Relaxed structures from a DFT study of interstitial B at the Σ3 (111)[1-10] symmetric tilt grain boundary in CsCl-type RuAl

They can include metastable forms and reference structures, such as a clean host or a free molecule. Learned potentials proposed many of the starting structures, and made any amorphous part.

A periodic cell (56 Al, 1 B and 56 Ru atoms), relaxed in r2SCAN with the first 20 atoms held:
113
Lattice="8.4373 0 0 4.2186 7.3069 0 0 0 24.9677" pbc="T T T"
Al 4.219 1.218 0
Al 8.437 1.218 0
Al 6.328 4.871 0
Al 10.547 4.871 0
Ru 2.109 0 1.16
Ru 6.328 0 1.16
Ru 4.219 3.653 1.16
Ru 8.437 3.653 1.16
Al 2.109 2.436 1.958
Al 6.328 2.436 1.958
Al 4.219 6.089 1.958
Al 8.437 6.089 1.958
Al 2.109 2.436 23.01
Al 6.328 2.436 23.01
Al 4.219 6.089 23.01
Al 8.437 6.089 23.01
Ru 2.109 0 23.808
Ru 6.328 0 23.808
Ru 4.219 3.653 23.808
Ru 8.437 3.653 23.808
Ru 4.216 1.215 2.6
Ru 8.434 1.216 2.605
Ru 6.325 4.868 2.605
Ru 10.544 4.869 2.605
Al 4.212 3.653 3.737
Al 6.317 7.3 3.734
Al 10.544 7.3 3.737
Al 8.428 3.647 3.752
Ru 2.097 2.433 4.471
Ru 6.322 2.431 4.476
Ru 4.211 6.085 4.479
Ru 8.429 6.079 4.471
Al 4.205 1.21 5.28
Al 8.427 1.216 5.349
Al 6.321 4.864 5.349
Al 10.535 4.865 5.346
Ru 6.312 0.001 6.218
Ru 4.211 3.641 6.218
Ru 6.318 7.301 6.212
Ru 8.425 3.647 6.255
Al 2.084 2.441 7.078
Al 6.324 2.435 7.103
Al 4.204 6.083 7.095
Al 8.428 6.068 7.078
Ru 4.199 1.209 7.907
Ru 8.416 1.227 7.993
Ru 6.323 4.852 7.993
Ru 10.53 4.865 7.984
Al 4.211 3.675 8.671
Al 6.244 7.261 8.663
Al 10.559 7.295 8.673
Al 8.415 3.644 8.788
B 3.724 0.937 9.825
Ru 2.233 2.405 9.8
Ru 8.472 6.219 9.801
Ru 4.228 6.095 9.937
Ru 6.121 2.319 9.957
Al 8.478 1.308 10.503
Al 10.49 4.84 10.502
Al 6.426 4.865 10.504
Ru 4.246 3.759 11.244
Ru 10.654 7.279 11.248
Ru 2.155 0.031 11.256
Ru 8.44 3.658 11.372
Al 4.312 1.27 11.929
Al 2.012 2.526 12.529
Al 8.462 5.962 12.529
Al 6.491 2.534 12.601
Al 4.274 6.123 12.617
Ru 6.281 0.048 13.585
Ru 2.198 0.052 13.616
Ru 4.235 3.591 13.582
Ru 8.474 3.676 13.778
Al 8.45 1.179 14.48
Al 6.3 4.902 14.479
Al 10.625 4.916 14.466
Al 4.253 1.24 14.614
Ru 2.093 2.463 15.19
Ru 6.385 2.469 15.223
Ru 4.242 6.104 15.21
Ru 8.453 6.064 15.187
Al 2.131 0.014 16.223
Al 6.34 0.013 16.212
Al 4.235 3.66 16.209
Al 8.451 3.664 16.317
Ru 8.453 1.216 17.031
Ru 6.333 4.888 17.031
Ru 10.569 4.886 17.019
Ru 4.233 1.227 17.058
Al 2.116 2.449 17.875
Al 6.347 2.448 17.882
Al 4.229 6.096 17.881
Al 8.451 6.09 17.875
Ru 2.121 0.007 18.741
Ru 6.338 0.007 18.737
Ru 4.23 3.66 18.736
Ru 8.449 3.66 18.774
Al 4.228 1.223 19.648
Al 8.446 1.219 19.637
Al 6.334 4.877 19.637
Al 10.559 4.878 19.631
Ru 2.116 2.44 20.492
Ru 6.336 2.439 20.493
Ru 4.226 6.092 20.493
Ru 8.445 6.091 20.491
Al 2.116 0.003 21.227
Al 6.334 0.002 21.225
Al 4.225 3.655 21.225
Al 8.444 3.656 21.243
Ru 4.222 1.219 22.358
Ru 8.44 1.217 22.357
Ru 6.33 4.873 22.357
Ru 10.55 4.873 22.357

A periodic cell (56 Al, 1 B and 56 Ru atoms), relaxed in r2SCAN with the first 20 atoms held:
113
Lattice="8.4373 0 0 4.2186 7.3069 0 0 0 24.9677" pbc="T T T"
Al 4.219 1.218 0
Al 8.437 1.218 0
Al 6.328 4.871 0
Al 10.547 4.871 0
Ru 2.109 0 1.16
Ru 6.328 0 1.16
Ru 4.219 3.653 1.16
Ru 8.437 3.653 1.16
Al 2.109 2.436 1.958
Al 6.328 2.436 1.958
Al 4.219 6.089 1.958
Al 8.437 6.089 1.958
Al 2.109 2.436 23.01
Al 6.328 2.436 23.01
Al 4.219 6.089 23.01
Al 8.437 6.089 23.01
Ru 2.109 0 23.808
Ru 6.328 0 23.808
Ru 4.219 3.653 23.808
Ru 8.437 3.653 23.808
Ru 4.218 1.216 2.611
Ru 8.437 1.217 2.609
Ru 6.327 4.87 2.611
Ru 10.546 4.871 2.61
Al 4.217 3.651 3.736
Al 8.436 3.653 3.741
Al 6.328 7.304 3.741
Al 10.545 7.305 3.741
Ru 2.11 2.435 4.477
Ru 6.325 2.435 4.477
Ru 4.218 6.086 4.476
Ru 8.437 6.088 4.48
Al 4.218 1.215 5.341
Al 8.436 1.217 5.316
Al 6.328 4.871 5.342
Al 10.544 4.871 5.342
Ru 4.217 3.653 6.215
Ru 8.436 3.656 6.225
Ru 6.329 7.306 6.225
Ru 10.543 7.306 6.225
Al 2.117 2.442 7.094
Al 6.317 2.442 7.094
Al 4.217 6.079 7.094
Al 8.435 6.09 7.105
Ru 8.435 1.219 7.895
Ru 4.218 1.214 7.962
Ru 6.331 4.876 7.962
Ru 10.54 4.876 7.962
Al 2.112 0 8.726
Al 6.322 -0.001 8.727
Al 4.217 3.656 8.7
Al 8.436 3.659 8.726
Ru 2.147 2.459 9.79
Ru 6.288 2.459 9.789
Ru 4.218 6.046 9.789
Ru 8.436 6.089 9.844
Al 8.436 1.221 10.303
Al 4.218 1.183 10.521
Al 6.356 4.889 10.521
Al 10.517 4.889 10.521
Ru 2.009 0.057 11.306
Ru 6.426 0.057 11.307
Ru 8.436 3.543 11.307
Ru 4.217 3.652 11.299
B 8.434 1.203 12.484
Al 2.145 2.46 12.483
Al 6.287 2.46 12.484
Al 4.216 6.04 12.484
Al 8.435 6.097 12.483
Ru 2.006 0.057 13.661
Ru 6.422 0.057 13.662
Ru 8.434 3.544 13.661
Ru 4.214 3.652 13.668
Al 4.214 1.183 14.446
Al 6.353 4.889 14.446
Al 10.514 4.889 14.447
Al 8.433 1.221 14.665
Ru 8.434 6.089 15.123
Ru 2.144 2.459 15.178
Ru 6.285 2.459 15.177
Ru 4.214 6.046 15.179
Al 6.32 0 16.242
Al 8.434 3.659 16.242
Al 6.329 7.306 16.241
Al 4.215 3.656 16.267
Ru 4.215 1.214 17.006
Ru 6.33 4.876 17.005
Ru 10.538 4.875 17.006
Ru 8.434 1.219 17.073
Al 2.116 2.442 17.874
Al 6.316 2.442 17.873
Al 4.216 6.078 17.874
Al 8.434 6.09 17.862
Ru 8.434 3.656 18.743
Ru 6.327 7.306 18.742
Ru 10.542 7.306 18.742
Ru 4.216 3.653 18.752
Al 4.216 1.215 19.626
Al 6.327 4.871 19.626
Al 10.543 4.871 19.626
Al 8.435 1.217 19.652
Ru 2.109 2.435 20.491
Ru 6.324 2.435 20.491
Ru 4.216 6.085 20.491
Ru 8.435 6.088 20.487
Al 4.217 3.651 21.232
Al 8.436 3.653 21.227
Al 6.327 7.305 21.227
Al 10.544 7.304 21.227
Ru 4.218 1.216 22.357
Ru 8.437 1.217 22.359
Ru 6.328 4.87 22.357
Ru 10.546 4.87 22.357

A periodic cell (56 Al, 1 B and 56 Ru atoms), relaxed in r2SCAN with the first 20 atoms held:
113
Lattice="8.4373 0 0 4.2186 7.3069 0 0 0 24.9677" pbc="T T T"
Al 4.219 1.218 0
Al 8.437 1.218 0
Al 6.328 4.871 0
Al 10.547 4.871 0
Ru 2.109 0 1.16
Ru 6.328 0 1.16
Ru 4.219 3.653 1.16
Ru 8.437 3.653 1.16
Al 2.109 2.436 1.958
Al 6.328 2.436 1.958
Al 4.219 6.089 1.958
Al 8.437 6.089 1.958
Al 2.109 2.436 23.01
Al 6.328 2.436 23.01
Al 4.219 6.089 23.01
Al 8.437 6.089 23.01
Ru 2.109 0 23.808
Ru 6.328 0 23.808
Ru 4.219 3.653 23.808
Ru 8.437 3.653 23.808
Ru 4.211 1.22 2.611
Ru 8.427 1.219 2.611
Ru 6.317 4.87 2.612
Ru 10.541 4.871 2.6
Al 2.09 0.003 3.74
Al 6.306 0.007 3.739
Al 8.411 3.655 3.738
Al 4.204 3.653 3.755
Ru 2.086 2.433 4.476
Ru 6.304 2.441 4.481
Ru 4.202 6.096 4.475
Ru 8.402 6.099 4.476
Al 10.514 4.879 5.24
Al 4.193 1.227 5.357
Al 8.406 1.224 5.353
Al 6.297 4.871 5.363
Ru 2.072 0.006 6.233
Ru 6.298 0.007 6.219
Ru 8.403 3.661 6.217
Ru 4.18 3.665 6.253
Al 2.068 2.402 7.091
Al 6.285 2.449 7.098
Al 4.212 6.119 7.091
Al 8.37 6.112 7.087
Ru 10.536 4.861 7.774
Ru 4.178 1.248 7.992
Ru 8.388 1.218 7.994
Ru 6.256 4.873 8.015
Al 8.38 3.684 8.689
Al 10.487 7.302 8.69
Al 2.035 0.022 8.751
Al 4.199 3.633 8.82
Ru 6.363 2.408 9.842
Ru 2.059 2.482 9.814
Ru 8.312 6.16 9.753
Al 10.347 4.935 10.04
Ru 4.147 5.96 9.955
Al 8.44 1.194 10.545
Al 4.174 1.304 10.527
Al 6.279 4.849 10.573
Ru 6.248 0.084 11.286
Ru 8.397 3.684 11.29
Ru 2.112 0.04 11.364
B 4.043 4.291 11.404
Ru 10.66 4.873 12.275
Al 2.113 2.329 12.545
Al 6.366 2.474 12.54
Al 8.358 6.146 12.465
Al 4.365 6.263 12.623
Ru 4.293 3.681 13.406
Ru 10.581 7.269 13.63
Ru 2.201 0.011 13.746
Ru 8.541 3.694 13.654
Al 4.316 1.293 14.448
Al 6.349 4.825 14.444
Al 8.467 1.232 14.48
Al 10.648 4.855 14.686
Ru 2.157 2.399 15.208
Ru 6.415 2.432 15.169
Ru 4.31 6.122 15.232
Ru 8.461 6.111 15.163
Al 4.282 3.65 16.139
Al 8.495 3.665 16.248
Al 10.594 7.305 16.235
Al 2.164 0.001 16.302
Ru 4.271 1.229 17.007
Ru 8.478 1.222 17.029
Ru 6.37 4.864 17.011
Ru 10.604 4.87 17.086
Al 2.152 2.424 17.876
Al 6.372 2.437 17.869
Al 4.273 6.099 17.883
Al 8.471 6.097 17.865
Ru 6.362 0.001 18.743
Ru 4.257 3.654 18.714
Ru 8.475 3.657 18.747
Ru 6.369 7.306 18.769
Al 4.254 1.223 19.625
Al 8.464 1.22 19.632
Al 6.357 4.865 19.628
Al 10.579 4.871 19.663
Ru 2.136 2.432 20.49
Ru 6.354 2.436 20.488
Ru 4.248 6.089 20.491
Ru 8.46 6.091 20.489
Al 4.241 3.651 21.214
Al 8.459 3.653 21.23
Al 6.35 7.305 21.242
Al 10.567 7.306 21.227
Ru 4.229 1.22 22.354
Ru 8.445 1.217 22.352
Ru 6.336 4.869 22.354
Ru 10.557 4.871 22.357

A periodic cell (56 Al and 56 Ru atoms), relaxed in r2SCAN with the first 20 atoms held:
112
Lattice="8.4373 0 0 4.2186 7.3069 0 0 0 24.9677" pbc="T T T"
Al 4.219 1.218 0
Al 8.437 1.218 0
Al 6.328 4.871 0
Al 10.547 4.871 0
Ru 2.109 0 1.16
Ru 6.328 0 1.16
Ru 4.219 3.653 1.16
Ru 8.437 3.653 1.16
Al 2.109 2.436 1.958
Al 6.328 2.436 1.958
Al 4.219 6.089 1.958
Al 8.437 6.089 1.958
Al 2.109 2.436 23.01
Al 6.328 2.436 23.01
Al 4.219 6.089 23.01
Al 8.437 6.089 23.01
Ru 2.109 0 23.808
Ru 6.328 0 23.808
Ru 4.219 3.653 23.808
Ru 8.437 3.653 23.808
Ru 4.216 1.224 2.613
Ru 8.431 1.221 2.615
Ru 6.321 4.871 2.614
Ru 10.545 4.872 2.604
Al 2.099 0.006 3.738
Al 6.315 0.01 3.741
Al 8.423 3.659 3.74
Al 4.212 3.657 3.761
Ru 2.098 2.437 4.479
Ru 6.315 2.444 4.484
Ru 4.213 6.1 4.479
Ru 8.415 6.102 4.479
Al 10.529 4.883 5.258
Al 4.206 1.233 5.361
Al 8.419 1.23 5.357
Al 6.31 4.877 5.363
Ru 2.091 0.014 6.225
Ru 6.31 0.014 6.222
Ru 8.419 3.666 6.221
Ru 4.199 3.667 6.265
Al 2.085 2.418 7.1
Al 6.305 2.454 7.11
Al 4.226 6.125 7.101
Al 8.389 6.12 7.097
Ru 10.548 4.876 7.799
Ru 8.411 1.238 7.986
Ru 4.195 1.26 8.002
Ru 6.283 4.879 8.003
Al 2.07 0.029 8.725
Al 6.282 0.013 8.696
Al 8.407 3.695 8.697
Al 4.211 3.663 8.852
Ru 2.082 2.473 9.849
Ru 8.341 6.152 9.795
Ru 6.358 2.424 9.879
Ru 4.178 6.101 9.851
Al 10.427 4.945 10.092
Al 8.448 1.217 10.532
Al 4.209 1.306 10.548
Al 6.255 4.843 10.547
Ru 6.306 0.016 11.29
Ru 8.417 3.673 11.29
Ru 6.348 7.299 11.329
Ru 10.717 4.777 12.351
Al 2.05 2.256 12.536
Al 6.322 2.443 12.546
Al 8.421 6.101 12.489
Al 4.346 6.236 12.537
Ru 4.201 3.663 13.435
Ru 8.51 3.678 13.646
Ru 10.56 7.232 13.645
Ru 6.4 7.265 13.71
Al 4.286 1.273 14.43
Al 6.314 4.785 14.428
Al 8.463 1.203 14.464
Al 10.569 4.859 14.735
Ru 2.131 2.376 15.202
Ru 6.408 2.39 15.153
Ru 4.28 6.1 15.202
Ru 8.414 6.103 15.175
Al 4.262 3.628 16.082
Al 8.47 3.646 16.244
Al 10.57 7.283 16.244
Al 6.352 7.295 16.287
Ru 4.252 1.219 16.998
Ru 8.46 1.205 17.015
Ru 6.343 4.844 16.997
Ru 10.588 4.848 17.108
Al 2.131 2.401 17.87
Al 6.357 2.42 17.862
Al 4.259 6.089 17.871
Al 8.445 6.084 17.865
Ru 4.242 3.64 18.695
Ru 8.46 3.645 18.742
Ru 10.563 7.292 18.741
Ru 6.353 7.292 18.763
Al 4.24 1.213 19.622
Al 8.451 1.208 19.624
Al 6.343 4.853 19.621
Al 10.567 4.859 19.677
Ru 2.124 2.421 20.487
Ru 6.343 2.426 20.484
Ru 4.238 6.08 20.487
Ru 8.447 6.082 20.489
Al 4.233 3.643 21.204
Al 8.448 3.645 21.228
Al 6.341 7.297 21.239
Al 10.557 7.299 21.227
Ru 8.441 1.215 22.349
Ru 4.225 1.217 22.352
Ru 6.331 4.864 22.352
Ru 10.555 4.866 22.358

A periodic cell (56 Al, 1 B and 56 Ru atoms), relaxed in r2SCAN with the first 20 atoms held:
113
Lattice="8.4373 0 0 4.2186 7.3069 0 0 0 24.9677" pbc="T T T"
Al 4.219 1.218 0
Al 8.437 1.218 0
Al 6.328 4.871 0
Al 10.547 4.871 0
Ru 2.109 0 1.16
Ru 6.328 0 1.16
Ru 4.219 3.653 1.16
Ru 8.437 3.653 1.16
Al 2.109 2.436 1.958
Al 6.328 2.436 1.958
Al 4.219 6.089 1.958
Al 8.437 6.089 1.958
Al 2.109 2.436 23.01
Al 6.328 2.436 23.01
Al 4.219 6.089 23.01
Al 8.437 6.089 23.01
Ru 2.109 0 23.808
Ru 6.328 0 23.808
Ru 4.219 3.653 23.808
Ru 8.437 3.653 23.808
Ru 4.224 1.214 2.599
Ru 8.431 1.213 2.6
Ru 6.328 4.87 2.61
Ru 10.547 4.877 2.599
Al 4.229 3.657 3.731
Al 8.428 3.657 3.73
Al 6.328 7.294 3.731
Al 10.547 7.305 3.733
Ru 2.11 2.434 4.404
Ru 6.329 2.43 4.475
Ru 4.215 6.09 4.474
Ru 8.441 6.089 4.474
Al 4.221 1.216 5.318
Al 8.437 1.216 5.318
Al 6.329 4.871 5.324
Al 10.547 4.871 5.318
Ru 4.233 3.66 6.207
Ru 8.425 3.66 6.207
Ru 6.329 7.293 6.207
Ru 10.547 7.306 6.213
Al 2.11 2.437 6.822
Al 6.329 2.433 7.097
Al 4.217 6.091 7.097
Al 8.44 6.091 7.096
Ru 4.221 1.218 7.935
Ru 8.437 1.218 7.935
Ru 6.328 4.872 7.945
Ru 10.547 4.874 7.935
Al 6.329 0.001 8.739
Al 4.284 3.692 8.731
Al 8.373 3.693 8.731
Al 6.329 7.231 8.731
Ru 2.11 2.434 9.272
Ru 6.329 2.456 9.835
Ru 4.235 6.08 9.834
Ru 8.423 6.081 9.834
Al 4.225 1.215 10.455
Al 8.433 1.215 10.456
Al 6.329 4.874 10.508
Al 10.547 4.877 10.454
B 2.113 2.444 11.153
Ru 6.329 0.001 11.373
Ru 2.11 0.215 11.363
Ru 4.037 3.549 11.36
Ru 8.623 3.547 11.36
Al 6.328 2.46 12.46
Al 4.236 6.084 12.458
Al 8.421 6.084 12.457
Al 2.109 2.441 13.132
Ru 6.327 0.002 13.714
Ru 4.266 3.685 13.714
Ru 8.389 3.684 13.713
Ru 6.328 7.255 13.715
Al 4.182 1.244 14.534
Al 8.473 1.243 14.534
Al 10.547 4.83 14.533
Al 6.327 4.873 14.513
Ru 4.181 6.115 15.148
Ru 8.475 6.115 15.147
Ru 6.328 2.394 15.15
Ru 2.108 2.438 15.451
Al 6.328 0.003 16.302
Al 4.237 3.667 16.283
Al 8.419 3.668 16.284
Al 6.328 7.289 16.286
Ru 6.328 4.874 17.02
Ru 4.224 1.218 17.06
Ru 8.432 1.218 17.061
Ru 10.546 4.88 17.06
Al 6.328 2.439 17.886
Al 4.22 6.091 17.886
Al 8.436 6.091 17.885
Al 2.109 2.438 17.984
Ru 6.327 0 18.779
Ru 4.226 3.66 18.77
Ru 8.429 3.659 18.77
Ru 6.328 7.299 18.771
Al 6.328 4.871 19.643
Al 4.216 1.22 19.657
Al 8.439 1.219 19.658
Al 10.546 4.868 19.658
Ru 2.109 2.435 20.522
Ru 6.328 2.434 20.501
Ru 4.218 6.088 20.502
Ru 8.438 6.089 20.501
Al 4.221 3.654 21.242
Al 8.434 3.654 21.242
Al 6.328 7.303 21.243
Al 10.547 7.306 21.246
Ru 4.221 1.216 22.366
Ru 8.435 1.216 22.366
Ru 6.328 4.871 22.36
Ru 10.546 4.873 22.366

A periodic cell (56 Al, 1 B and 56 Ru atoms), relaxed in r2SCAN with the first 20 atoms held:
113
Lattice="8.4373 0 0 4.2186 7.3069 0 0 0 24.9677" pbc="T T T"
Al 4.219 1.218 0
Al 8.437 1.218 0
Al 6.328 4.871 0
Al 10.547 4.871 0
Ru 2.109 0 1.16
Ru 6.328 0 1.16
Ru 4.219 3.653 1.16
Ru 8.437 3.653 1.16
Al 2.109 2.436 1.958
Al 6.328 2.436 1.958
Al 4.219 6.089 1.958
Al 8.437 6.089 1.958
Al 2.109 2.436 23.01
Al 6.328 2.436 23.01
Al 4.219 6.089 23.01
Al 8.437 6.089 23.01
Ru 2.109 0 23.808
Ru 6.328 0 23.808
Ru 4.219 3.653 23.808
Ru 8.437 3.653 23.808
Ru 4.22 1.216 2.609
Ru 8.438 1.216 2.611
Ru 6.329 4.87 2.611
Ru 10.548 4.87 2.611
Al 8.44 3.65 3.736
Al 4.221 3.651 3.741
Al 6.33 7.303 3.741
Al 10.55 7.303 3.741
Ru 2.11 2.434 4.476
Ru 6.333 2.433 4.477
Ru 4.222 6.086 4.48
Ru 8.441 6.084 4.476
Al 4.222 1.215 5.315
Al 8.441 1.213 5.341
Al 6.331 4.869 5.342
Al 10.552 4.869 5.342
Ru 4.223 3.653 6.226
Ru 8.441 3.65 6.215
Ru 6.33 7.303 6.225
Ru 10.553 7.304 6.225
Al 2.105 2.44 7.094
Al 6.342 2.44 7.094
Al 4.223 6.087 7.105
Al 8.442 6.076 7.094
Ru 4.223 1.216 7.895
Ru 8.443 1.211 7.961
Ru 6.328 4.873 7.962
Ru 10.557 4.873 7.963
Al 4.224 3.656 8.727
Al 8.442 3.652 8.7
Al 6.329 7.303 8.726
Al 10.556 7.304 8.725
Ru 2.076 2.455 9.789
Ru 6.373 2.455 9.789
Ru 8.443 6.043 9.79
Ru 4.225 6.086 9.844
Al 4.225 1.218 10.303
Al 8.443 1.18 10.52
Al 6.304 4.886 10.522
Al 10.582 4.885 10.522
Ru 2.215 0.055 11.306
Ru 6.235 0.054 11.305
Ru 4.224 3.54 11.309
Ru 8.444 3.651 11.299
B 4.226 1.203 12.484
Al 2.076 2.459 12.484
Al 6.371 2.46 12.483
Al 8.442 6.04 12.485
Al 4.223 6.096 12.484
Ru 2.211 0.058 13.66
Ru 6.231 0.06 13.66
Ru 4.223 3.546 13.664
Ru 8.44 3.654 13.668
Al 8.44 1.184 14.446
Al 6.303 4.892 14.447
Al 10.577 4.892 14.447
Al 4.221 1.222 14.665
Ru 4.221 6.091 15.123
Ru 2.074 2.462 15.177
Ru 6.369 2.462 15.178
Ru 8.44 6.049 15.18
Al 2.108 0.002 16.241
Al 6.335 0.002 16.241
Al 4.221 3.662 16.244
Al 8.44 3.658 16.267
Ru 8.44 1.216 17.005
Ru 6.326 4.878 17.006
Ru 10.554 4.878 17.006
Ru 4.222 1.221 17.073
Al 2.102 2.444 17.873
Al 6.34 2.445 17.874
Al 4.221 6.092 17.863
Al 8.44 6.08 17.874
Ru 2.109 0.001 18.742
Ru 6.332 0.001 18.742
Ru 4.221 3.657 18.743
Ru 8.439 3.655 18.752
Al 8.439 1.217 19.626
Al 6.329 4.873 19.626
Al 10.549 4.873 19.626
Al 4.221 1.219 19.652
Ru 2.109 2.436 20.491
Ru 6.331 2.437 20.491
Ru 4.22 6.089 20.487
Ru 8.439 6.087 20.492
Al 4.22 3.654 21.227
Al 8.439 3.652 21.232
Al 6.328 7.305 21.227
Al 10.549 7.306 21.227
Ru 4.219 1.217 22.359
Ru 8.438 1.217 22.357
Ru 6.329 4.871 22.357
Ru 10.547 4.871 22.357

A slab (56 Al, 1 B and 56 Ru atoms, net moment 6.6 μB), relaxed in r2SCAN with the first 20 atoms held:
113
Lattice="8.4373 0 0 4.2186 7.3069 0 0 0 36.33" pbc="T T F"
Al 2.105 2.441 15.773
Al 6.323 2.441 15.773
Al 4.214 6.095 15.773
Al 8.433 6.095 15.773
Ru 2.105 0.006 16.574
Ru 6.323 0.006 16.574
Ru 4.214 3.659 16.574
Ru 8.433 3.659 16.574
Al 4.214 1.224 17.731
Al 8.433 1.224 17.731
Al 6.323 4.877 17.731
Al 10.542 4.877 17.731
Ru 2.105 0.006 18.892
Ru 6.323 0.006 18.892
Ru 4.214 3.659 18.892
Ru 8.433 3.659 18.892
Al 2.105 2.441 19.678
Al 6.323 2.441 19.678
Al 4.214 6.095 19.678
Al 8.433 6.095 19.678
Al 8.688 6.171 5.596
Ru 8.292 3.819 6.387
Ru 6.409 0.064 6.584
Ru 6.324 6.334 6.599
Ru 4.874 4.09 6.678
Al 8.608 1.305 7.118
Al 10.536 4.781 7.135
Al 4.144 1.213 7.183
B 6.862 4.541 7.588
Ru 6.311 2.393 7.945
Ru 2.155 2.455 7.943
Ru 4.09 6.156 7.934
Ru 8.464 6.104 8.106
Al 2.103 0.083 8.944
Al 8.498 3.623 8.931
Al 4.152 3.618 9.002
Al 6.29 0.021 9.06
Ru 6.308 4.882 9.62
Ru 8.425 1.22 9.736
Ru 4.214 1.222 9.77
Ru 10.55 4.888 9.765
Al 2.102 2.443 10.617
Al 6.327 2.455 10.621
Al 4.216 6.104 10.635
Al 8.423 6.09 10.673
Ru 2.101 0 11.468
Ru 6.33 0.012 11.522
Ru 4.23 3.671 11.486
Ru 8.427 3.661 11.466
Al 4.211 1.227 12.385
Al 8.44 1.228 12.372
Al 6.33 4.881 12.358
Al 10.543 4.874 12.381
Ru 2.106 2.444 13.234
Ru 6.327 2.447 13.238
Ru 4.218 6.095 13.242
Ru 8.432 6.095 13.246
Al 2.104 0.007 13.973
Al 6.327 0.009 13.997
Al 4.216 3.66 13.982
Al 8.434 3.659 13.972
Ru 4.213 1.225 15.11
Ru 8.435 1.227 15.111
Ru 6.324 4.878 15.112
Ru 10.541 4.876 15.113
Ru 4.214 1.224 20.355
Ru 8.433 1.224 20.354
Ru 6.323 4.877 20.354
Ru 10.542 4.877 20.355
Al 2.105 0.005 21.484
Al 6.323 0.005 21.483
Al 4.214 3.659 21.484
Al 8.433 3.659 21.484
Ru 2.105 2.441 22.214
Ru 6.324 2.441 22.214
Ru 4.214 6.095 22.214
Ru 8.433 6.095 22.214
Al 4.214 1.224 23.08
Al 8.433 1.224 23.08
Al 6.323 4.877 23.08
Al 10.542 4.877 23.08
Ru 2.105 0.006 23.98
Ru 6.323 0.006 23.98
Ru 4.214 3.659 23.98
Ru 8.433 3.659 23.98
Al 2.105 2.441 24.809
Al 6.324 2.441 24.809
Al 4.214 6.094 24.809
Al 8.433 6.094 24.809
Ru 4.214 1.222 25.696
Ru 8.433 1.222 25.696
Ru 6.323 4.876 25.696
Ru 10.542 4.876 25.696
Al 2.105 0.004 26.571
Al 6.323 0.004 26.571
Al 4.214 3.658 26.571
Al 8.433 3.658 26.571
Ru 2.105 2.439 27.387
Ru 6.323 2.439 27.387
Ru 4.214 6.093 27.387
Ru 8.433 6.093 27.387
Al 4.214 1.222 28.25
Al 8.433 1.222 28.25
Al 6.323 4.876 28.25
Al 10.542 4.876 28.25
Ru 2.105 0.004 29.177
Ru 6.323 0.004 29.177
Ru 4.214 3.658 29.178
Ru 8.433 3.658 29.177
Al 2.105 2.438 29.837
Al 6.323 2.438 29.837
Al 4.214 6.092 29.837
Al 8.433 6.092 29.837

A slab (56 Al and 56 Ru atoms, net moment 4 μB), relaxed in r2SCAN with the first 20 atoms held:
112
Lattice="8.4373 0 0 4.2186 7.3069 0 0 0 36.33" pbc="T T F"
Al 2.105 2.441 15.773
Al 6.323 2.441 15.773
Al 4.214 6.095 15.773
Al 8.433 6.095 15.773
Ru 2.105 0.006 16.574
Ru 6.323 0.006 16.574
Ru 4.214 3.659 16.574
Ru 8.433 3.659 16.574
Al 4.214 1.224 17.731
Al 8.433 1.224 17.731
Al 6.323 4.877 17.731
Al 10.542 4.877 17.731
Ru 2.105 0.006 18.892
Ru 6.323 0.006 18.892
Ru 4.214 3.659 18.892
Ru 8.433 3.659 18.892
Al 2.105 2.441 19.678
Al 6.323 2.441 19.678
Al 4.214 6.095 19.678
Al 8.433 6.095 19.678
Al 8.504 6.022 5.704
Ru 8.422 3.66 6.431
Ru 6.285 0.045 6.483
Ru 4.238 3.633 6.495
Al 4.172 1.16 7.228
Al 8.5 1.209 7.207
Al 10.518 4.913 7.19
Ru 6.329 4.901 7.262
Ru 2.136 2.512 7.949
Ru 6.295 2.463 7.9
Ru 4.209 6.07 7.93
Ru 8.416 6.091 8.141
Al 2.078 0.052 8.842
Al 8.43 3.631 8.939
Al 6.328 0.017 8.976
Al 4.217 3.65 8.976
Ru 8.434 1.218 9.735
Ru 4.198 1.215 9.761
Ru 6.317 4.899 9.762
Ru 10.548 4.868 9.775
Al 2.098 2.43 10.623
Al 6.324 2.427 10.614
Al 4.194 6.109 10.622
Al 8.45 6.096 10.694
Ru 6.317 7.287 11.442
Ru 6.327 0.008 11.493
Ru 4.234 3.672 11.476
Ru 8.417 3.663 11.468
Al 4.208 1.224 12.378
Al 8.438 1.224 12.367
Al 6.327 4.878 12.438
Al 10.542 4.874 12.382
Ru 2.105 2.439 13.232
Ru 6.323 2.438 13.238
Ru 4.211 6.097 13.244
Ru 8.436 6.097 13.257
Al 2.103 0.009 13.965
Al 6.326 0.009 13.986
Al 4.213 3.657 13.979
Al 8.435 3.654 13.975
Ru 4.212 1.225 15.109
Ru 8.435 1.225 15.106
Ru 6.323 4.878 15.118
Ru 10.542 4.874 15.11
Ru 4.214 1.224 20.355
Ru 8.433 1.224 20.354
Ru 6.324 4.878 20.354
Ru 10.542 4.877 20.355
Al 2.105 0.005 21.484
Al 6.323 0.005 21.483
Al 4.214 3.659 21.484
Al 8.433 3.659 21.484
Ru 2.105 2.441 22.214
Ru 6.324 2.441 22.214
Ru 4.214 6.095 22.214
Ru 8.433 6.095 22.214
Al 4.214 1.224 23.08
Al 8.433 1.224 23.08
Al 6.324 4.877 23.08
Al 10.542 4.877 23.08
Ru 2.105 0.006 23.98
Ru 6.324 0.006 23.98
Ru 4.214 3.659 23.98
Ru 8.433 3.659 23.98
Al 2.105 2.441 24.809
Al 6.324 2.441 24.809
Al 4.214 6.095 24.809
Al 8.433 6.094 24.809
Ru 4.214 1.222 25.696
Ru 8.433 1.222 25.696
Ru 6.323 4.876 25.696
Ru 10.542 4.876 25.696
Al 2.105 0.004 26.571
Al 6.323 0.004 26.571
Al 4.214 3.658 26.571
Al 8.433 3.658 26.571
Ru 2.105 2.44 27.387
Ru 6.324 2.44 27.387
Ru 4.214 6.093 27.387
Ru 8.433 6.093 27.387
Al 4.214 1.222 28.25
Al 8.433 1.222 28.251
Al 6.323 4.876 28.25
Al 10.542 4.876 28.25
Ru 2.105 0.004 29.177
Ru 6.323 0.004 29.177
Ru 4.214 3.658 29.178
Ru 8.433 3.658 29.177
Al 2.105 2.438 29.837
Al 6.324 2.438 29.837
Al 4.214 6.092 29.837
Al 8.433 6.092 29.837
